Relaxed surfaces of WO3 (P4/ncc)

Miller indices refer to the conventional cell with roughly a = 5.2 Å, c = 7.8 Å. A slab's termination, or an adsorbate's site, needn't be the most stable one. Unless it was free, the lattice is the bulk crystal's, which may come from another functional.

A (001) slab (24 O and 8 W atoms), relaxed in r2SCAN+rVV10:
32
Lattice="5.1872 0 0 0 5.1872 0 0 0 30.6474" pbc="T T F"
O 3.89 3.89 7.217
W 3.89 3.89 8.901
O 2.777 0.232 9.222
O 5.004 2.362 9.222
O 2.362 2.777 9.222
O 0.232 5.004 9.222
W 1.297 1.297 9.677
O 3.89 3.89 11.275
O 1.297 1.297 11.398
W 3.89 3.89 13.009
O 4.934 0.255 13.327
O 2.847 2.338 13.327
O 0.255 2.847 13.327
O 2.338 4.934 13.327
W 1.297 1.297 13.646
O 3.89 3.89 15.269
O 1.297 1.297 15.379
W 3.89 3.89 17.001
O 2.849 0.253 17.32
O 4.932 2.34 17.32
O 2.34 2.849 17.32
O 0.253 4.932 17.32
W 1.297 1.297 17.638
O 3.89 3.89 19.249
O 1.297 1.297 19.372
W 3.89 3.89 20.971
O 4.956 0.183 21.426
O 2.825 2.411 21.426
O 0.183 2.825 21.426
O 2.411 4.956 21.426
W 1.297 1.297 21.747
O 1.297 1.297 23.43

A (100) slab (24 O and 8 W atoms), relaxed in r2SCAN+rVV10 with the first 12 atoms held:
32
Lattice="5.1872 0 0 0 7.9041 0 0 0 25.1145" pbc="T T F"
O 2.325 1.976 10.992
O 0.268 5.928 10.992
O 4.919 1.976 11.529
O 2.862 5.928 11.529
O 1.297 0.05 12.557
W 1.297 2.26 12.557
O 1.297 4.002 12.557
W 1.297 6.212 12.557
O 2.862 1.976 13.586
O 4.919 5.928 13.586
O 0.268 1.976 14.123
O 2.325 5.928 14.123
O 1.296 7.722 6.554
W 1.268 7.765 8.235
O 2.689 1.109 8.566
O 5.018 6.544 8.584
O 0.144 1.313 8.816
O 2.421 6.395 8.914
O 3.887 4.015 9.654
W 3.899 5.756 9.937
W 3.868 1.556 9.997
O 3.893 7.826 10.508
O 3.893 3.874 14.606
W 3.868 5.508 15.118
W 3.899 1.804 15.178
O 3.887 0.063 15.461
O 2.421 2.443 16.2
O 0.144 5.265 16.298
O 5.018 2.592 16.531
O 2.689 5.061 16.549
W 1.268 3.813 16.88
O 1.296 3.77 18.56

A (102) slab (48 O and 16 W atoms), relaxed in r2SCAN+rVV10:
64
Lattice="5.1872 0 0 0 13.0425 0 0 0 26.9891" pbc="T T F"
O 1.583 3.373 7.12
O 1.011 9.895 7.12
O 4.299 5.671 8.232
O 3.482 12.192 8.232
O 4.841 1.594 8.335
O 2.94 8.115 8.335
W 1.118 2.664 8.588
W 1.476 9.185 8.588
O 2.43 1.591 9.189
O 0.164 8.112 9.189
W 3.894 0.267 9.43
W 3.887 6.788 9.43
O 0.841 3.928 9.806
O 1.752 10.45 9.806
O 2.326 6.097 10.082
O 0.267 12.619 10.082
O 4.957 6.116 10.843
O 2.824 12.637 10.843
O 4.348 1.794 11.14
O 3.433 8.315 11.14
W 1.261 5.153 11.454
W 1.332 11.675 11.454
O 2.828 4.008 11.602
O 4.953 10.53 11.602
O 0.22 3.989 12.397
O 2.374 10.51 12.397
W 3.853 2.761 12.501
W 3.928 9.282 12.501
O 1.727 6.217 12.77
O 0.866 12.738 12.77
O 2.418 1.818 13.126
O 0.175 8.34 13.126
O 5.012 1.905 13.863
O 2.769 8.426 13.863
O 3.46 4.027 14.219
O 4.321 10.548 14.219
W 1.26 0.962 14.488
W 1.334 7.483 14.488
O 4.968 6.255 14.592
O 2.813 12.777 14.592
O 2.359 6.236 15.388
O 0.234 12.757 15.388
W 3.926 5.091 15.535
W 3.855 11.612 15.535
O 1.754 1.93 15.849
O 0.839 8.451 15.849
O 0.23 4.129 16.146
O 2.363 10.65 16.146
O 2.861 4.147 16.908
O 4.92 10.668 16.908
O 4.346 6.316 17.183
O 3.435 12.837 17.183
W 1.301 3.456 17.559
W 1.293 9.977 17.559
O 5.023 2.133 17.8
O 2.758 8.654 17.8
W 3.712 1.06 18.401
W 4.069 7.581 18.401
O 2.247 2.129 18.654
O 0.346 8.65 18.654
O 0.888 4.573 18.757
O 1.705 11.095 18.757
O 4.176 0.35 19.869
O 3.604 6.871 19.869

A (110) slab (36 O and 12 W atoms), relaxed in r2SCAN+rVV10:
48
Lattice="7.3359 0 0 0 7.9041 0 0 0 25.7438" pbc="T T F"
O 7.12 5.739 7.056
O 3.884 6.118 7.056
O 5.502 1.976 8.623
W 7.307 5.627 8.729
W 3.697 6.229 8.729
O 7.326 0.032 8.828
O 1.834 1.976 8.811
O 3.678 3.92 8.828
O 1.834 5.928 8.861
O 3.672 0.126 8.976
O 7.332 3.826 8.976
W 7.31 1.755 9.196
W 3.694 2.197 9.196
O 5.502 5.928 9.252
O 7.188 1.782 10.918
O 3.816 2.17 10.918
O 3.479 5.734 10.944
O 0.189 6.122 10.944
O 1.834 1.976 12.61
W 3.643 5.65 12.671
W 0.025 6.207 12.671
O 0.006 3.99 12.751
O 5.502 5.928 12.788
O 3.661 7.866 12.751
O 0.006 0.038 12.993
O 5.502 1.976 12.955
O 3.661 3.914 12.993
W 3.643 1.697 13.072
W 0.025 2.255 13.072
O 1.834 5.928 13.133
O 3.479 1.782 14.8
O 0.189 2.17 14.8
O 7.188 5.734 14.826
O 3.816 6.122 14.826
O 5.502 1.976 16.492
W 7.31 5.707 16.547
W 3.694 6.149 16.547
O 3.672 4.078 16.768
O 7.332 7.778 16.768
O 1.834 1.976 16.882
O 7.326 3.984 16.916
O 1.834 5.928 16.933
O 3.678 7.872 16.916
W 7.307 1.675 17.015
W 3.697 2.277 17.015
O 5.502 5.928 17.121
O 7.12 1.786 18.688
O 3.884 2.166 18.688
